Relaxed structures from a DFT study of the reaction La* + SiCl4(g) → [1 Si in La's place, with 1 Cl adsorbed]* + LaCl3(g) at a top La atom (originally bonded to 6 O) on bare hexagonal La2O3(0001)

They can include metastable forms and reference structures, such as a clean host or a free molecule. Learned potentials proposed many of the starting structures, and made any amorphous part.

A slab (ClLa35O54Si), relaxed in r2SCAN+rVV10 with the first 45 atoms held:
91
Lattice="11.7859 0 0 -5.893 10.2069 0 0 0 30" pbc="T T F"
O 1.963 1.134 6
O 5.891 1.134 6
O 9.82 1.134 6
O -0.001 4.536 6
O 3.927 4.536 6
O 7.856 4.536 6
O -1.966 7.938 6
O 1.963 7.938 6
O 5.891 7.938 6
La -0.001 2.267 6.603
La 3.928 2.267 6.603
La 7.856 2.267 6.603
La -1.965 5.67 6.603
La 1.963 5.67 6.603
La 5.892 5.67 6.603
La -3.93 9.072 6.603
La -0.001 9.072 6.603
La 3.928 9.072 6.603
O 3.926 0 8.106
O 7.855 0 8.106
O 11.784 0 8.106
O 1.962 3.402 8.106
O 5.891 3.402 8.106
O 9.819 3.402 8.106
O -0.002 6.805 8.106
O 3.926 6.805 8.106
O 7.855 6.805 8.106
La 1.96 1.131 9.585
La 5.888 1.131 9.585
La 9.817 1.131 9.585
La -0.005 4.533 9.585
La 3.924 4.533 9.585
La 7.853 4.533 9.585
La -1.969 7.936 9.585
La 1.96 7.936 9.585
La 5.888 7.936 9.585
O -0.004 2.265 10.241
O 3.924 2.265 10.241
O 7.853 2.265 10.241
O -1.968 5.668 10.241
O 1.96 5.668 10.241
O 5.889 5.668 10.241
O -3.933 9.07 10.241
O -0.004 9.07 10.241
O 3.924 9.07 10.241
O 1.923 7.914 11.846
O 5.857 1.129 12.025
O 9.828 1.113 12.042
O 3.906 4.507 12.025
O 7.918 4.571 12.024
O 5.879 7.955 12.041
O 1.927 1.112 12.11
O 0.02 4.548 12.088
O -1.943 7.95 12.088
La -0.033 2.267 12.686
La 3.917 2.262 12.713
La 7.851 2.293 12.663
La -1.957 5.675 12.679
La 2.022 5.723 12.727
La 5.911 5.651 12.663
La -3.945 9.043 12.685
La 0.075 9.097 12.727
La 3.851 9.027 12.77
O 7.775 0.584 14.253
O 1.964 3.42 14.261
O 5.883 3.397 14.304
O 9.838 3.37 14.272
O 4.395 6.444 14.252
O -0.136 6.727 14.274
O 7.838 6.835 14.271
O 2.129 8.035 14.335
O 5.601 10.039 14.315
O -1.947 10.199 14.264
Si 1.058 7.415 15.331
La 5.977 1.141 15.719
La 2.007 1.158 15.718
La 9.727 1.194 15.703
La -0.134 4.429 15.711
La 3.977 4.607 15.719
La 5.9 7.828 15.702
La -2.123 7.875 15.712
La 7.787 4.495 15.8
O 1.619 6.064 16.083
O 0.168 8.575 16.085
O -0.013 2.234 16.295
O 3.942 2.277 16.309
O -2.033 5.631 16.348
O -3.965 9.077 16.295
O 7.822 2.306 16.522
O 5.908 5.621 16.521
Cl 3.999 9.113 17.428

A slab (ClLa35O54Si), relaxed in r2SCAN+rVV10 with the first 45 atoms held:
91
Lattice="11.7859 0 0 -5.893 10.2069 0 0 0 30" pbc="T T F"
O 1.963 1.134 6
O 5.891 1.134 6
O 9.82 1.134 6
O -0.001 4.536 6
O 3.927 4.536 6
O 7.856 4.536 6
O -1.966 7.938 6
O 1.963 7.938 6
O 5.891 7.938 6
La -0.001 2.267 6.603
La 3.928 2.267 6.603
La 7.856 2.267 6.603
La -1.965 5.67 6.603
La 1.963 5.67 6.603
La 5.892 5.67 6.603
La -3.93 9.072 6.603
La -0.001 9.072 6.603
La 3.928 9.072 6.603
O 3.926 0 8.106
O 7.855 0 8.106
O 11.784 0 8.106
O 1.962 3.402 8.106
O 5.891 3.402 8.106
O 9.819 3.402 8.106
O -0.002 6.805 8.106
O 3.926 6.805 8.106
O 7.855 6.805 8.106
La 1.96 1.131 9.585
La 5.888 1.131 9.585
La 9.817 1.131 9.585
La -0.005 4.533 9.585
La 3.924 4.533 9.585
La 7.853 4.533 9.585
La -1.969 7.936 9.585
La 1.96 7.936 9.585
La 5.888 7.936 9.585
O -0.004 2.265 10.241
O 3.924 2.265 10.241
O 7.853 2.265 10.241
O -1.968 5.668 10.241
O 1.96 5.668 10.241
O 5.889 5.668 10.241
O -3.933 9.07 10.241
O -0.004 9.07 10.241
O 3.924 9.07 10.241
O 1.851 1.173 11.972
O 0.034 4.504 11.973
O 7.794 4.542 12.04
O 1.984 7.886 11.996
O 5.953 7.896 12.012
O 9.804 1.124 12.137
O 3.905 4.596 12.063
O -1.931 8.049 12.109
O 5.936 1.041 12.268
La -0.029 2.318 12.714
La 3.872 2.251 12.712
La 7.842 2.325 12.707
La 1.905 5.65 12.717
La -1.969 5.706 12.663
La 5.886 5.655 12.683
La 4.02 9.018 12.651
La -3.899 9.147 12.701
La 0.097 8.933 12.913
O 3.424 0.363 14.149
O -0.27 6.539 14.109
O 1.932 3.475 14.241
O -1.814 3.8 14.186
O 5.645 3.413 14.259
O -3.776 6.792 14.347
O 4.261 6.912 14.313
O 5.801 9.957 14.399
O 2.506 8.886 14.575
O 8.039 1.718 14.967
Si 3.131 7.62 15.389
O -0.278 9.334 15.396
La -0.03 4.552 15.601
La 4.09 4.492 15.745
La -1.891 7.798 15.736
La 1.963 1.118 15.801
La 5.82 1.263 15.756
La 8.094 4.36 15.775
O 2.284 6.289 15.802
La 6.269 7.761 15.84
La 9.868 0.677 15.854
O -0.177 2.177 16.148
O 6.131 5.465 16.33
O 3.859 2.363 16.501
O -1.908 5.559 16.534
O 4.051 8.362 16.538
O -3.747 9.049 16.494
Cl 7.84 2.177 17.88

A slab (ClLa35O54Si), relaxed in r2SCAN+rVV10 with the first 45 atoms held:
91
Lattice="11.7859 0 0 -5.893 10.2069 0 0 0 30" pbc="T T F"
O 1.963 1.134 6
O 5.891 1.134 6
O 9.82 1.134 6
O -0.001 4.536 6
O 3.927 4.536 6
O 7.856 4.536 6
O -1.966 7.938 6
O 1.963 7.938 6
O 5.891 7.938 6
La -0.001 2.267 6.603
La 3.928 2.267 6.603
La 7.856 2.267 6.603
La -1.965 5.67 6.603
La 1.963 5.67 6.603
La 5.892 5.67 6.603
La -3.93 9.072 6.603
La -0.001 9.072 6.603
La 3.928 9.072 6.603
O 3.926 0 8.106
O 7.855 0 8.106
O 11.784 0 8.106
O 1.962 3.402 8.106
O 5.891 3.402 8.106
O 9.819 3.402 8.106
O -0.002 6.805 8.106
O 3.926 6.805 8.106
O 7.855 6.805 8.106
La 1.96 1.131 9.585
La 5.888 1.131 9.585
La 9.817 1.131 9.585
La -0.005 4.533 9.585
La 3.924 4.533 9.585
La 7.853 4.533 9.585
La -1.969 7.936 9.585
La 1.96 7.936 9.585
La 5.888 7.936 9.585
O -0.004 2.265 10.241
O 3.924 2.265 10.241
O 7.853 2.265 10.241
O -1.968 5.668 10.241
O 1.96 5.668 10.241
O 5.889 5.668 10.241
O -3.933 9.07 10.241
O -0.004 9.07 10.241
O 3.924 9.07 10.241
O 7.821 4.438 11.958
O 3.918 4.533 11.981
O 1.948 7.872 11.967
O -2.047 8.037 11.994
O 5.944 7.967 11.999
O 5.965 1.143 12.096
O 9.769 1.141 12.147
O 0.081 4.528 12.117
O 1.914 1.132 12.38
La -2.036 5.698 12.619
La 3.97 2.306 12.714
La 7.863 2.334 12.733
La 2.041 5.684 12.735
La 5.921 5.675 12.656
La -0.01 9.013 12.69
La 3.918 8.973 12.715
La -0.094 2.315 12.796
La -3.959 9.012 12.813
O -1.952 3.77 14.105
O 7.856 6.504 14.149
O -0.573 6.836 14.124
O 4.41 6.71 14.168
O 4.319 0.088 14.317
O 5.703 3.5 14.254
O 2.254 3.67 14.312
O 1.931 9.405 14.331
O 5.443 9.998 14.339
La -0.056 4.779 15.454
O 1.826 6.723 15.499
O -3.839 9.029 15.524
La 4.071 4.593 15.648
La 2.001 1.195 15.693
O 7.936 2.128 15.707
O 0.018 2.412 15.665
La 7.944 4.612 15.656
La -1.797 7.905 15.733
Si 1.901 8.367 15.686
La 5.849 1.098 15.752
La 5.773 7.884 15.782
La 9.933 0.915 15.852
O 3.937 2.254 16.429
O 3.342 8.812 16.381
O 0.465 8.925 16.37
O -1.894 5.678 16.477
O 5.984 5.66 16.468
Cl 0.167 0.008 17.819

A slab (ClLa35O54Si), relaxed in r2SCAN+rVV10 with the first 45 atoms held:
91
Lattice="11.7859 0 0 -5.893 10.2069 0 0 0 30" pbc="T T F"
O 1.963 1.134 6
O 5.891 1.134 6
O 9.82 1.134 6
O -0.001 4.536 6
O 3.927 4.536 6
O 7.856 4.536 6
O -1.966 7.938 6
O 1.963 7.938 6
O 5.891 7.938 6
La -0.001 2.267 6.603
La 3.928 2.267 6.603
La 7.856 2.267 6.603
La -1.965 5.67 6.603
La 1.963 5.67 6.603
La 5.892 5.67 6.603
La -3.93 9.072 6.603
La -0.001 9.072 6.603
La 3.928 9.072 6.603
O 3.926 0 8.106
O 7.855 0 8.106
O 11.784 0 8.106
O 1.962 3.402 8.106
O 5.891 3.402 8.106
O 9.819 3.402 8.106
O -0.002 6.805 8.106
O 3.926 6.805 8.106
O 7.855 6.805 8.106
La 1.96 1.131 9.585
La 5.888 1.131 9.585
La 9.817 1.131 9.585
La -0.005 4.533 9.585
La 3.924 4.533 9.585
La 7.853 4.533 9.585
La -1.969 7.936 9.585
La 1.96 7.936 9.585
La 5.888 7.936 9.585
O -0.004 2.265 10.241
O 3.924 2.265 10.241
O 7.853 2.265 10.241
O -1.968 5.668 10.241
O 1.96 5.668 10.241
O 5.889 5.668 10.241
O -3.933 9.07 10.241
O -0.004 9.07 10.241
O 3.924 9.07 10.241
O 7.822 4.438 11.961
O 3.917 4.534 11.984
O 1.95 7.871 11.967
O -2.047 8.033 11.994
O 5.944 7.973 12.004
O 5.964 1.144 12.096
O 9.767 1.14 12.136
O 0.082 4.527 12.112
O 1.916 1.133 12.363
La -2.033 5.694 12.621
La 3.969 2.304 12.712
La 7.864 2.333 12.733
La 2.037 5.684 12.734
La 5.921 5.676 12.656
La -0.011 9.012 12.687
La 3.917 8.978 12.717
La -0.096 2.311 12.787
La -3.956 9.018 12.81
O -1.94 3.753 14.102
O -0.574 6.835 14.123
O 7.86 6.497 14.155
O 4.414 6.721 14.168
O 4.321 0.086 14.312
O 5.703 3.51 14.253
O 2.244 3.656 14.314
O 1.919 9.402 14.328
O 5.441 10.036 14.337
La -0.054 4.776 15.464
O 1.828 6.721 15.496
O -3.847 9.032 15.509
La 4.072 4.585 15.646
La 5.85 1.086 15.749
La 1.993 1.202 15.701
O 7.932 2.126 15.7
O 0.019 2.426 15.727
La 7.938 4.611 15.654
La -1.806 7.901 15.726
Si 1.899 8.365 15.683
La 5.769 7.883 15.781
La 9.938 0.926 15.865
O 3.939 2.253 16.426
O 3.341 8.817 16.373
O 0.463 8.92 16.37
O -1.9 5.677 16.475
O 5.98 5.66 16.468
Cl -5.722 10.188 17.825
